Relaxed structures from a DFT study of Pt on Al's site in GaAl7N8 (Cm)

They can include metastable forms and reference structures, such as a clean host or a free molecule. Learned potentials proposed many of the starting structures, and made any amorphous part.

A periodic cell (Al55Ga8N64Pt, atomic moments summing to 2.4 μB), relaxed in r2SCAN:
128
Lattice="-10.0192 -6.2314 0.0014 10.0192 -6.2314 -0.0014 -0.0004 -6.2314 10.7936" pbc="T T T"
N -1.901 -9.349 0.001
Al 0.003 -9.347 0.001
N -6.909 -6.232 0.003
Al -4.998 -6.231 0.005
N 3.101 -6.231 0
Al 5.004 -6.231 -0.001
N 8.05 -6.232 0
Ga 10.003 -6.231 0.003
N -1.901 -3.114 0.001
Al 0.003 -3.115 0.001
Al -2.519 -10.898 0.903
N 0.608 -10.873 0.925
Al 2.498 -10.899 0.878
Al -7.521 -7.796 0.88
N -4.374 -7.755 0.915
Al -2.488 -7.792 0.902
N 0.614 -7.823 0.925
Al 2.511 -7.786 0.907
N 5.611 -7.758 0.919
Al 7.501 -7.796 0.901
N -4.374 -4.707 0.915
Al -2.488 -4.671 0.902
Al 2.511 -4.677 0.907
N 5.611 -4.704 0.919
N 0.614 -4.639 0.925
N 0.608 -1.589 0.925
N 3.187 -10.746 2.607
N -6.832 -7.95 2.608
Al -5.007 -10.908 2.705
N -1.928 -10.887 2.692
Al -0.038 -10.88 2.69
Al -4.965 -7.803 2.695
N -1.897 -7.792 2.704
Al 0.002 -7.79 2.702
N 3.111 -7.766 2.702
Al 5.012 -7.786 2.704
N 8.092 -7.808 2.691
Al -4.965 -4.66 2.695
N -1.898 -4.672 2.704
Al 0.002 -4.673 2.702
N 3.111 -4.697 2.702
Al -0.038 -1.583 2.689
Al -2.48 -12.463 3.598
N 0.349 -12.463 3.608
Pt 2.451 -12.463 3.574
Al -7.503 -9.382 3.603
N -4.406 -9.354 3.609
Al -2.514 -9.346 3.6
N 0.621 -9.347 3.562
Al 2.516 -9.313 3.602
N 5.613 -9.34 3.608
Al 7.505 -9.349 3.599
N -4.383 -6.231 3.565
Al -2.481 -6.232 3.6
N 0.587 -6.231 3.6
Al 2.494 -6.232 3.596
N 5.638 -6.231 3.562
N 0.621 -3.116 3.562
Ga -0.004 -15.574 5.399
N -1.94 -12.463 5.421
Al -0.043 -12.462 5.436
N -1.953 -9.351 5.399
Ga -0.004 -9.35 5.399
N -6.916 -9.35 5.402
Al -5.006 -9.346 5.402
N 3.104 -9.345 5.401
Al 5.013 -9.347 5.401
N 8.066 -9.343 5.398
Ga -4.97 -6.231 5.418
N -1.901 -6.231 5.403
Al 0.005 -6.231 5.402
N 3.049 -6.231 5.397
Ga 5.007 -6.231 5.395
N 3.126 -12.463 5.57
Al -2.518 -14.022 6.312
N 0.609 -13.986 6.326
Al 2.5 -14.046 6.327
Al -7.512 -10.905 6.307
N -4.407 -10.871 6.327
Al -2.518 -10.904 6.312
N 0.609 -10.939 6.325
Al 2.499 -10.88 6.328
N 5.641 -10.86 6.328
Al 7.528 -10.903 6.308
N -4.378 -7.833 6.329
Al -2.491 -7.791 6.309
N 0.613 -7.757 6.324
Al 2.508 -7.789 6.306
N 5.612 -7.822 6.325
N 0.613 -4.705 6.323
Al -5.011 -14.022 8.103
N -1.901 -14.019 8.102
Al -0.003 -14.019 8.104
N 3.113 -14.035 8.112
Al -10.017 -10.907 8.105
N -6.912 -10.904 8.1
Al -5.012 -10.904 8.103
N -1.901 -10.907 8.102
Al -0.003 -10.906 8.104
N 3.112 -10.892 8.112
Al 5.011 -10.9 8.101
N 8.124 -10.909 8.101
Al -5.007 -7.794 8.102
N -1.895 -7.785 8.103
Al 0.002 -7.787 8.103
N 3.107 -7.791 8.099
Al -2.49 -15.58 8.997
N 0.589 -15.578 8.995
Al 2.492 -15.581 8.988
Al -7.498 -12.463 8.997
N -4.418 -12.463 8.996
Al -2.514 -12.463 8.992
N 0.626 -12.463 8.955
Al 2.524 -12.463 8.992
N 5.599 -12.463 8.993
Al 7.503 -12.463 8.99
N -4.384 -9.35 8.959
Al -2.49 -9.346 8.997
N 0.589 -9.347 8.995
Al 2.492 -9.345 8.988
N 5.635 -9.345 8.958
N 0.625 -6.231 8.963
N 3.048 -15.571 10.775
N -1.946 -12.463 10.79
Ga 0.005 -12.462 10.791
Ga -5.018 -9.352 10.793
N 3.048 -9.355 10.776
Ga 5.001 -9.342 10.791

A periodic cell (Al55Ga8N64Pt, charge +2, atomic moments summing to 0.8 μB), relaxed in r2SCAN:
128
Lattice="-10.0192 -6.2314 0.0014 10.0192 -6.2314 -0.0014 -0.0004 -6.2314 10.7936" pbc="T T T"
N -1.899 -9.354 0.005
N 3.06 -9.343 -0.001
Ga -0.001 -6.231 0.001
N 3.107 -6.232 0.011
Al 5.014 -6.231 0.004
N 8.058 -6.232 -0.002
N -1.899 -3.11 0.005
Al 2.482 -10.916 0.815
Al -7.538 -7.78 0.814
Al -2.505 -10.905 0.903
N 0.612 -10.879 0.919
N -4.379 -7.754 0.904
Al -2.485 -7.793 0.893
N 0.608 -7.825 0.929
Al 2.5 -7.784 0.904
N 5.624 -7.758 0.926
Al 7.514 -7.79 0.902
N -4.379 -4.709 0.904
Al -2.485 -4.67 0.893
Al 2.5 -4.679 0.903
N 5.624 -4.704 0.926
N 0.608 -4.638 0.929
N 0.612 -1.584 0.917
N 3.153 -10.853 2.605
N -6.866 -7.846 2.602
N -1.886 -10.913 2.707
Al -0.004 -10.864 2.678
Al -4.924 -7.808 2.672
N -1.918 -7.794 2.705
Al -0.01 -7.782 2.699
N 3.11 -7.79 2.699
Al 5.01 -7.782 2.697
N 8.134 -7.782 2.706
Al -4.923 -4.656 2.673
N -1.918 -4.669 2.705
Al -0.011 -4.681 2.699
N 3.11 -4.675 2.698
Al 5.01 -4.681 2.697
Al -0.003 -1.599 2.676
Al -2.499 -12.463 3.604
N 0.593 -12.464 3.634
Al -7.525 -9.398 3.617
N -4.419 -9.353 3.598
Al -2.509 -9.355 3.599
N 0.619 -9.345 3.563
Al 2.494 -9.298 3.618
N 5.6 -9.342 3.597
Al 7.51 -9.339 3.598
N -4.437 -6.232 3.574
Al -2.484 -6.231 3.605
N 0.584 -6.231 3.599
Al 2.489 -6.232 3.59
N 5.632 -6.232 3.559
N 0.619 -3.118 3.562
Pt 2.623 -12.465 3.657
N -1.898 -12.463 5.4
Al -5.006 -9.352 5.401
N 3.101 -9.353 5.396
Ga 10 -9.353 5.402
N -6.919 -9.34 5.396
N -1.965 -9.35 5.396
Ga -0.02 -9.34 5.404
Al 5.013 -9.341 5.4
N 8.054 -9.344 5.395
N -1.921 -6.231 5.402
Al -0.006 -6.231 5.4
N 3.046 -6.231 5.385
Ga 5 -6.231 5.395
Al -0.013 -12.462 5.478
Ga -4.939 -6.231 5.455
N 3.068 -12.46 5.578
Al -2.509 -14.019 6.311
N 0.604 -14 6.337
Al -7.517 -10.911 6.305
N -4.4 -10.873 6.316
Al -2.509 -10.906 6.311
N 0.604 -10.924 6.337
N 5.627 -10.858 6.331
Al 7.527 -10.901 6.313
N -4.393 -7.835 6.332
Al -2.493 -7.792 6.314
N 0.609 -7.755 6.318
Al 2.502 -7.781 6.304
N 5.619 -7.82 6.315
N 0.609 -4.706 6.317
Al 2.472 -14.094 6.373
Al 2.472 -10.831 6.375
N -1.901 -14.017 8.099
Al -0.009 -14.023 8.121
N 3.116 -14.029 8.123
N -6.909 -10.895 8.091
Al -5.007 -10.903 8.097
N -1.901 -10.909 8.099
Al -0.009 -10.903 8.121
N 3.116 -10.896 8.123
Al 5.016 -10.899 8.115
N 8.121 -10.909 8.101
Al -5.003 -7.795 8.116
N -1.899 -7.785 8.102
Al -0.001 -7.786 8.099
N 3.111 -7.798 8.09
Al 5.013 -7.791 8.096
Al -0.001 -4.676 8.099
Al -2.486 -15.579 8.996
N 0.594 -15.584 8.998
Al 2.494 -15.586 8.995
Al -7.497 -12.462 8.965
N -4.416 -12.463 8.984
Al -2.514 -12.463 8.988
N 0.625 -12.463 8.961
Al 2.517 -12.462 9.009
N 5.6 -12.463 8.996
Al 7.504 -12.463 8.989
N -4.38 -9.35 8.958
Al -2.487 -9.347 8.996
N 0.594 -9.342 8.998
Al 2.494 -9.34 8.995
N 5.639 -9.344 8.957
N 0.628 -6.231 8.954
Al -0.001 -15.574 10.791
N -6.906 -12.463 10.768
Al -4.995 -12.463 10.776
N -1.952 -12.463 10.788
Ga 9.999 -12.463 10.776
Al -0.001 -9.352 10.79
N 3.059 -9.353 10.791
Ga 5.015 -9.351 10.785
Ga -5.004 -9.343 10.786

A periodic cell (Al55Ga8N64Pt, charge -1, atomic moments summing to 1.6 μB), relaxed in r2SCAN:
128
Lattice="-10.0192 -6.2314 0.0014 10.0192 -6.2314 -0.0014 -0.0004 -6.2314 10.7936" pbc="T T T"
Ga -0.011 -12.461 0.012
Al 0.011 -9.352 0.003
Ga 4.994 -9.358 0.006
Al -4.998 -6.235 0.006
N 8.05 -6.232 -0.001
N -1.905 -3.117 0.003
Al 0 -3.116 0.003
Al -2.516 -10.897 0.906
N 0.607 -10.872 0.928
Al 2.503 -10.922 0.924
Al -7.519 -7.813 0.866
N -4.35 -7.757 0.898
Al -2.476 -7.793 0.897
N 0.615 -7.823 0.927
Al 2.515 -7.795 0.911
N 5.613 -7.761 0.92
Al 7.508 -7.796 0.91
N -4.379 -4.711 0.922
Al -2.495 -4.673 0.907
Al 2.519 -4.678 0.905
N 5.61 -4.704 0.916
N 0.619 -4.639 0.925
N 0.603 -1.595 0.915
N -6.757 -8.123 2.501
N 3.163 -10.742 2.644
Al 0.004 -14.012 2.708
N -1.922 -10.882 2.688
Al -0.018 -10.883 2.706
Al 5.013 -10.903 2.705
Al -4.951 -7.822 2.68
N -1.896 -7.791 2.703
Al 0.003 -7.788 2.706
N 3.113 -7.775 2.705
Al 5.015 -7.793 2.709
N 8.109 -7.81 2.691
N -1.894 -4.672 2.703
Al 0.003 -4.672 2.701
N 3.113 -4.738 2.703
Al 5.013 -4.681 2.706
Pt 2.507 -12.685 3.463
Al -2.457 -12.463 3.599
N 0.343 -12.43 3.628
Al -7.496 -9.402 3.592
N -4.387 -9.366 3.615
Al -2.505 -9.351 3.601
N 0.614 -9.333 3.57
Al 2.511 -9.331 3.612
N 5.618 -9.346 3.61
Al 7.509 -9.346 3.595
N -4.375 -6.24 3.56
Al -2.484 -6.23 3.6
N 0.587 -6.231 3.604
Al 2.494 -6.249 3.598
N 5.651 -6.237 3.563
N 0.623 -3.125 3.56
Ga 0.003 -15.567 5.395
Ga -5.007 -12.46 5.394
N -1.937 -12.458 5.43
Ga 4.996 -12.454 5.398
Al -0.024 -12.448 5.427
N -6.911 -9.353 5.4
Al -5.005 -9.343 5.398
N -1.955 -9.345 5.404
Ga -0.004 -9.343 5.404
N 3.103 -9.328 5.411
Al 5.01 -9.346 5.4
N 8.069 -9.342 5.398
N -1.899 -6.228 5.403
Al 0.004 -6.226 5.403
N 3.051 -6.229 5.4
N 3.093 -12.423 5.566
Al -2.512 -14.017 6.311
N 0.606 -13.983 6.326
Al 2.501 -14.015 6.294
Al -7.507 -10.898 6.307
N -4.405 -10.868 6.33
Al -2.516 -10.903 6.313
N 0.6 -10.922 6.336
Al 2.492 -10.875 6.316
N 5.641 -10.86 6.323
Al 7.522 -10.901 6.303
N -4.386 -7.824 6.321
Al -2.503 -7.784 6.306
Al 2.508 -7.783 6.309
N 5.616 -7.82 6.326
N 0.613 -7.746 6.329
N 0.617 -4.702 6.324
Al 0.003 -17.136 8.102
Al -5.011 -14.021 8.103
N -1.898 -14.018 8.104
Al 0.003 -14.019 8.1
N 3.109 -14.037 8.102
N -6.912 -10.902 8.102
Al -5.013 -10.903 8.104
N -1.904 -10.903 8.106
Al -0.005 -10.902 8.105
N 3.111 -10.89 8.107
Al 5.006 -10.898 8.093
N 8.124 -10.91 8.099
Al -5.015 -7.794 8.093
N -1.901 -7.783 8.102
Al -0.002 -7.781 8.106
N 3.107 -7.787 8.099
Al -2.488 -15.579 8.996
N 0.592 -15.578 8.995
Al 2.496 -15.578 8.991
Al -7.497 -12.46 9
N -4.413 -12.46 8.995
Al -2.51 -12.462 8.993
N 0.626 -12.46 8.955
Al 2.527 -12.463 8.983
N 5.596 -12.463 8.988
Al 7.5 -12.461 8.991
Al 2.489 -9.351 8.973
N -4.388 -9.347 8.962
Al -2.494 -9.344 9
N 0.583 -9.342 8.994
N 5.639 -9.345 8.954
N 0.624 -6.227 8.965
N 3.043 -9.373 10.74
N -1.893 -15.583 10.791
N 3.043 -15.585 10.782
N -6.905 -12.47 10.79
N -1.937 -12.459 10.789
Ga 0.013 -12.461 10.792
N 3.103 -12.472 10.79
Al 5.006 -12.466 10.791
Ga 4.991 -9.339 10.79

A periodic cell (Al55Ga8N64Pt, charge -3), relaxed in r2SCAN:
128
Lattice="-10.0192 -6.2314 0.0014 10.0192 -6.2314 -0.0014 -0.0004 -6.2314 10.7936" pbc="T T T"
Ga -0.023 -12.452 0.01
Al 0.014 -9.35 0.004
Ga 4.988 -9.356 -0.001
Ga -5.035 -9.313 0.014
Al -5.001 -6.232 0.015
Al -7.545 -7.799 0.82
Al -2.526 -10.882 0.903
N 0.614 -10.87 0.916
Al 2.521 -10.916 0.941
Al -2.484 -7.784 0.911
N 0.634 -7.822 0.92
Al 2.538 -7.795 0.913
N 5.612 -7.753 0.908
Al 7.506 -7.797 0.902
N -4.353 -7.74 0.921
N -4.358 -4.702 0.899
Al -2.483 -4.67 0.904
Al 2.538 -4.655 0.924
N 5.602 -4.692 0.912
N 0.632 -4.634 0.915
N 0.588 -1.587 0.896
N -6.801 -8.151 2.376
N 3.208 -10.736 2.596
Al -4.999 -10.893 2.72
Al -0.002 -10.896 2.701
Al 5.011 -10.895 2.692
N -1.926 -10.838 2.664
Al -9.987 -7.782 2.714
Al -5.048 -7.755 2.738
N -1.857 -7.786 2.697
Al 0.032 -7.796 2.702
N 3.132 -7.761 2.708
Al 5.04 -7.777 2.712
N 8.109 -7.838 2.662
N -1.853 -4.665 2.685
Al 0.035 -4.671 2.698
N 3.12 -4.713 2.723
N -4.276 -6.187 3.528
Al -2.326 -12.457 3.594
N 0.185 -12.443 3.599
Al 2.555 -9.373 3.579
Al 7.524 -9.351 3.584
Al -7.484 -9.294 3.638
N -4.396 -9.336 3.617
Al -2.519 -9.328 3.588
N 0.645 -9.34 3.558
N 5.637 -9.334 3.606
Al -2.434 -6.219 3.584
N 0.606 -6.237 3.601
Al 2.518 -6.234 3.598
N 5.707 -6.221 3.555
N 0.62 -3.14 3.563
Pt -7.275 -6.776 3.864
Ga -5.055 -6.251 5.335
Ga -4.975 -12.461 5.377
Al 0.018 -12.466 5.396
Al 5.026 -9.359 5.392
Ga -10.009 -9.345 5.39
Al -5.011 -9.346 5.4
N -1.948 -9.343 5.394
Ga 0.001 -9.349 5.379
N 3.116 -9.326 5.404
N 8.075 -9.349 5.395
N 3.073 -6.253 5.401
N -1.874 -6.231 5.401
Al 0.021 -6.234 5.399
N -1.926 -12.463 5.462
N -6.886 -9.455 5.464
N 3.133 -12.38 5.813
Al 2.505 -14.042 6.228
Al -2.503 -14.021 6.31
N 0.595 -14.005 6.339
Al -7.502 -10.947 6.325
N -4.386 -10.874 6.333
Al -2.503 -10.907 6.309
N 0.594 -10.915 6.334
N 5.652 -10.867 6.313
Al 7.518 -10.908 6.292
Al 2.483 -10.834 6.348
N -4.376 -7.828 6.315
Al -2.506 -7.783 6.292
N 0.623 -7.758 6.323
Al 2.521 -7.792 6.296
N 5.623 -7.827 6.327
N 0.618 -4.719 6.33
N 3.096 -14.06 8.108
N -1.899 -14.021 8.111
Al 0.006 -14.024 8.099
Al 4.982 -14.021 8.069
N -6.909 -10.922 8.115
Al -5.01 -10.904 8.099
N -1.904 -10.903 8.11
Al -0.008 -10.904 8.099
N 3.106 -10.861 8.137
Al 4.997 -10.898 8.072
N 8.12 -10.91 8.097
N -1.902 -7.779 8.094
Al -0.005 -7.784 8.093
N 3.106 -7.785 8.094
Al 5.01 -7.793 8.098
Al -0.003 -4.678 8.098
N 0.627 -12.46 8.949
N -4.39 -9.341 8.95
Al -2.495 -15.578 8.996
N 0.584 -15.588 8.995
Al 2.493 -15.585 8.985
Al -7.504 -12.462 8.999
N -4.414 -12.464 8.995
Al -2.512 -12.464 8.995
Al 2.534 -12.468 8.963
N 5.585 -12.461 8.981
Al 7.486 -12.46 8.982
Al -2.502 -9.341 8.989
N 0.576 -9.34 8.987
Al 2.484 -9.342 8.976
N 5.636 -9.347 8.957
N 0.615 -6.233 8.959
N 3.041 -9.367 10.721
N -1.894 -15.572 10.787
N 3.041 -15.582 10.766
N -6.91 -12.459 10.773
N -1.926 -12.46 10.787
Ga 0.027 -12.46 10.791
N 3.098 -12.462 10.788
Al 4.997 -12.455 10.787
N 8.037 -12.454 10.784
N -1.904 -9.346 10.779
Al -0.002 -9.346 10.791

A periodic cell (Al55Ga8N64Pt, charge -3), relaxed in r2SCAN:
128
Lattice="-10.0192 -6.2314 0.0014 10.0192 -6.2314 -0.0014 -0.0004 -6.2314 10.7936" pbc="T T T"
Ga -0.005 -12.462 0.023
Ga 4.987 -9.365 0.012
Ga -5.032 -9.328 0.013
Al 0.016 -9.348 0.007
Al -5 -6.231 0.019
N -1.928 -6.231 0.005
Ga 0.026 -6.231 0.017
N 3.101 -6.231 -0.001
N 8.05 -6.231 0.001
Al 0.016 -3.114 0.006
Al -2.524 -10.887 0.901
N 0.616 -10.864 0.909
Al 2.519 -10.911 0.931
Al -7.5 -7.782 0.931
N -4.352 -7.75 0.916
Al -2.479 -7.79 0.914
N 0.632 -7.824 0.934
Al 2.539 -7.799 0.924
N 5.606 -7.76 0.913
Al 7.495 -7.806 0.9
N -4.352 -4.711 0.916
Al -2.479 -4.672 0.913
Al 2.539 -4.663 0.925
N 5.606 -4.702 0.913
N 0.632 -4.637 0.934
N 0.616 -1.597 0.908
N 3.219 -10.716 2.571
N -6.8 -7.978 2.571
Al -4.975 -10.905 2.724
Al -0.02 -10.865 2.677
Al 5.004 -10.909 2.705
N -1.943 -10.821 2.657
N 8.076 -7.873 2.655
Al -5.016 -7.785 2.706
N -1.866 -7.78 2.704
Al 0.029 -7.785 2.714
N 3.133 -7.765 2.72
Al 5.044 -7.789 2.723
N -1.866 -4.683 2.704
Al 0.029 -4.677 2.714
N 3.133 -4.698 2.72
Al -0.02 -1.597 2.677
N 0.014 -12.462 3.502
Al -2.28 -12.463 3.593
Al 2.542 -9.397 3.597
N 5.633 -9.355 3.621
Al 7.511 -9.366 3.599
Al -7.478 -9.296 3.598
N -4.386 -9.339 3.622
Al -2.509 -9.328 3.6
N 0.629 -9.328 3.564
N -4.331 -6.231 3.556
Al -2.46 -6.231 3.597
N 0.616 -6.231 3.611
Al 2.529 -6.231 3.602
N 5.721 -6.231 3.558
N 0.628 -3.134 3.564
Pt 2.102 -12.466 4.011
Ga 0.02 -15.562 5.401
Ga -4.958 -12.462 5.378
Al 0.085 -12.463 5.383
N -6.889 -9.363 5.413
N -1.93 -9.35 5.4
Ga 0.02 -9.363 5.401
Al 5.03 -9.356 5.406
Al -4.989 -9.338 5.407
N 3.13 -9.332 5.412
N 8.089 -9.344 5.399
Ga -4.898 -6.231 5.406
N -1.869 -6.231 5.41
Al 0.034 -6.231 5.408
N 3.084 -6.232 5.406
N -1.904 -12.463 5.466
N 3.316 -12.463 5.718
Al 2.484 -13.995 6.235
Al 2.485 -10.931 6.236
Al -2.484 -14.012 6.315
Al -7.484 -10.9 6.303
N -4.382 -10.869 6.335
Al -2.484 -10.913 6.315
Al 7.56 -10.895 6.313
N 5.7 -10.843 6.342
N -4.319 -7.85 6.342
Al -2.459 -7.799 6.314
N 0.634 -7.753 6.33
Al 2.535 -7.795 6.301
N 5.637 -7.825 6.333
N 0.635 -4.709 6.33
N 0.579 -14.02 6.391
N 0.58 -10.906 6.391
Al -5.001 -14.025 8.104
N -1.909 -14.021 8.127
Al -0.008 -14.024 8.131
N 3.102 -14.045 8.102
Al -9.997 -10.907 8.109
N -6.902 -10.907 8.103
Al -5.001 -10.9 8.104
N -1.908 -10.905 8.127
Al -0.008 -10.902 8.13
N 3.102 -10.882 8.103
Al 4.993 -10.902 8.08
N 8.144 -10.911 8.113
Al -5.027 -7.792 8.08
N -1.875 -7.783 8.114
Al 0.022 -7.787 8.108
N 3.117 -7.788 8.102
Al -2.494 -15.582 9.002
N 0.592 -15.585 9.009
Al 2.497 -15.573 8.981
Al -7.486 -12.463 9.005
N -4.415 -12.463 9.003
Al -2.514 -12.463 9.006
N 0.624 -12.463 8.976
Al 2.531 -12.463 8.97
N 5.599 -12.463 8.986
Al 7.504 -12.463 8.991
Al 2.498 -9.353 8.982
N 5.634 -9.353 8.963
N -4.385 -9.342 8.965
Al -2.494 -9.343 9.002
N 0.592 -9.341 9.009
N 0.634 -6.231 8.969
N -1.893 -15.574 10.79
N 3.044 -15.576 10.761
N -6.902 -12.462 10.788
Al 4.999 -12.463 10.79
N -1.893 -9.352 10.791
N 3.044 -9.35 10.761

A periodic cell (Al27Ga4N32Pt, charge -3), relaxed in r2SCAN:
64
Lattice="-5.0094 -6.2314 -5.3961 5.0094 -6.2314 5.3961 -5.0098 -6.2314 5.3975" pbc="T T T"
Al -4.977 -7.77 -2.683
N -4.389 -9.351 -1.818
Al -2.505 -9.409 -1.768
N -4.811 -6.215 -1.762
Al -5.009 -12.445 -0.003
N -1.948 -12.444 0.012
N -6.973 -9.321 -0.024
Ga -5.04 -9.341 0.017
N -1.898 -9.345 0.016
N -1.894 -3.08 0.017
N -1.867 -6.214 0.192
Al -7.502 -10.949 0.93
N -4.377 -10.932 0.911
Al -2.497 -10.885 0.924
N 0.606 -10.853 0.908
N -4.393 -7.755 0.941
Al -2.487 -7.763 0.888
N 0.63 -7.827 0.942
Al -2.483 -4.663 0.888
N 0.632 -4.602 0.943
N 0.607 -1.577 0.909
N -6.788 -10.443 2.545
N -6.79 -14.437 2.553
N -1.891 -14.052 2.677
Al -5.016 -13.949 2.715
Al -5.018 -10.946 2.716
Al 0.035 -10.891 2.714
N -1.89 -10.839 2.677
Al -5.009 -7.79 2.718
N -1.899 -7.802 2.701
Al -0.013 -7.776 2.698
Al -0.012 -4.653 2.699
N -1.899 -4.631 2.701
Pt -7.247 -12.438 2.985
N -4.377 -6.213 3.55
Al -2.482 -6.218 3.537
N -4.391 -15.559 3.615
Al -2.51 -15.555 3.59
N -4.216 -12.448 3.605
Al -2.289 -12.445 3.628
N -4.391 -9.333 3.612
Al -2.511 -9.337 3.592
N 0.621 -9.308 3.578
Al 2.505 -9.249 3.63
N 0.596 -6.214 3.587
Al 2.495 -6.213 3.611
N -1.875 -6.216 5.281
Ga -5 -18.679 5.4
Al -4.995 -15.56 5.398
Ga -5 -12.444 5.389
Al 0.004 -12.443 5.43
Al -4.991 -9.333 5.396
N -1.961 -9.338 5.373
Ga -0.027 -9.322 5.415
N -1.908 -12.445 5.497
Al -2.498 -14.017 6.335
Al -2.495 -10.873 6.335
N 0.621 -10.905 6.34
Al 2.513 -7.773 6.32
Al -2.491 -7.714 6.328
N 0.633 -7.728 6.306
N -1.891 -13.938 8.13
N -1.89 -10.95 8.131
Al 0.001 -10.869 8.114

A periodic cell (Al55Ga8N64Pt, charge -3), relaxed in r2SCAN:
128
Lattice="-10.0192 -6.2314 0.0014 10.0192 -6.2314 -0.0014 -0.0004 -6.2314 10.7936" pbc="T T T"
Ga 4.972 -9.374 0.015
Ga -5.047 -9.32 0.016
Al 5.002 -6.232 0.003
Ga 10.006 -6.231 -0.001
Al 2.502 -10.98 0.926
Al -2.515 -10.887 0.902
N 0.588 -10.865 0.89
Al -2.495 -7.786 0.907
N 0.63 -7.823 0.919
Al 2.536 -7.813 0.913
N 5.609 -7.766 0.913
Al 7.504 -7.808 0.9
Al -7.517 -7.715 0.928
N -4.368 -7.742 0.913
N -4.368 -4.722 0.912
Al -2.495 -4.678 0.907
Al 2.536 -4.651 0.913
N 5.609 -4.697 0.913
N 0.63 -4.639 0.92
N 0.588 -1.597 0.89
N 3.209 -10.475 2.539
N -6.811 -8.217 2.542
Al -4.98 -10.9 2.718
Al 0.024 -10.912 2.695
N -1.914 -10.845 2.664
N 8.105 -7.851 2.662
Al -9.996 -7.784 2.697
N -1.869 -7.784 2.694
Al 0.015 -7.791 2.696
Al 5.039 -7.795 2.717
Al -5.047 -7.741 2.704
N 3.132 -7.721 2.708
Al -5.048 -4.724 2.704
N -1.87 -4.68 2.694
Al 0.015 -4.673 2.696
N 3.132 -4.742 2.708
Pt 2.742 -12.462 2.981
Al -2.319 -12.463 3.59
N 0.176 -12.463 3.613
Al -7.51 -9.426 3.618
N 5.634 -9.361 3.611
Al 7.509 -9.361 3.585
N -4.386 -9.335 3.612
Al -2.51 -9.335 3.586
N 0.619 -9.327 3.566
Al 2.509 -9.268 3.617
N -4.283 -6.232 3.605
Al -2.441 -6.232 3.608
N 0.599 -6.231 3.601
Al 2.508 -6.231 3.595
N 5.713 -6.232 3.554
N 0.619 -3.136 3.566
Ga 0.001 -15.566 5.391
Ga -4.978 -12.463 5.37
Al -0.004 -12.463 5.401
Ga 4.983 -12.463 5.389
N -6.908 -9.361 5.41
Ga 0.001 -9.36 5.391
Al 5.02 -9.36 5.386
Al -5 -9.335 5.387
N -1.947 -9.347 5.399
N 3.111 -9.334 5.409
N 8.072 -9.348 5.398
N -1.866 -6.232 5.419
Al 0.025 -6.231 5.402
N 3.065 -6.232 5.397
N -1.936 -12.463 5.465
N 3.124 -12.463 5.567
Al -2.514 -14.021 6.308
N 0.616 -13.991 6.325
Al 2.52 -14.002 6.28
Al -7.499 -10.899 6.297
N -4.402 -10.866 6.322
Al -2.514 -10.905 6.308
N 0.616 -10.934 6.325
Al 2.52 -10.924 6.28
N 5.648 -10.861 6.331
Al 7.52 -10.907 6.3
N -4.371 -7.834 6.332
Al -2.499 -7.788 6.301
N 0.624 -7.759 6.319
Al 2.521 -7.795 6.296
N 5.617 -7.828 6.321
N 0.624 -4.703 6.318
N -1.895 -14.023 8.102
Al 0.007 -14.021 8.089
N 3.105 -14.044 8.106
N -6.909 -10.9 8.074
Al -5.011 -10.903 8.096
N -1.895 -10.904 8.102
Al 0.007 -10.905 8.089
N 3.105 -10.882 8.107
Al 4.997 -10.898 8.089
N 8.12 -10.909 8.099
Al -5.022 -7.797 8.09
N -1.9 -7.786 8.101
Al -0.002 -7.789 8.091
N 3.111 -7.795 8.073
Al 5.009 -7.791 8.094
Al -0.002 -4.674 8.091
Al -7.506 -12.463 8.943
N 0.628 -12.463 8.949
N 0.612 -6.232 8.938
Al -2.498 -15.576 8.996
N 0.584 -15.58 8.98
Al 2.493 -15.585 8.978
N -4.4 -12.463 8.977
Al -2.505 -12.463 8.988
Al 2.534 -12.463 8.978
N 5.592 -12.463 8.989
Al 7.494 -12.463 8.987
N -4.388 -9.351 8.961
Al -2.498 -9.35 8.996
N 0.584 -9.346 8.981
Al 2.493 -9.342 8.979
N 5.631 -9.344 8.96
N 3.032 -15.59 10.748
N -6.887 -12.463 10.663
N 3.032 -9.336 10.749
N -1.901 -15.568 10.783
Al 0.009 -15.577 10.786
Al -5.013 -12.463 10.789
N -1.931 -12.463 10.784
Ga 0.022 -12.463 10.792
N 3.101 -12.463 10.788
N 8.04 -12.463 10.785
N -1.901 -9.359 10.783
Al 0.009 -9.349 10.787
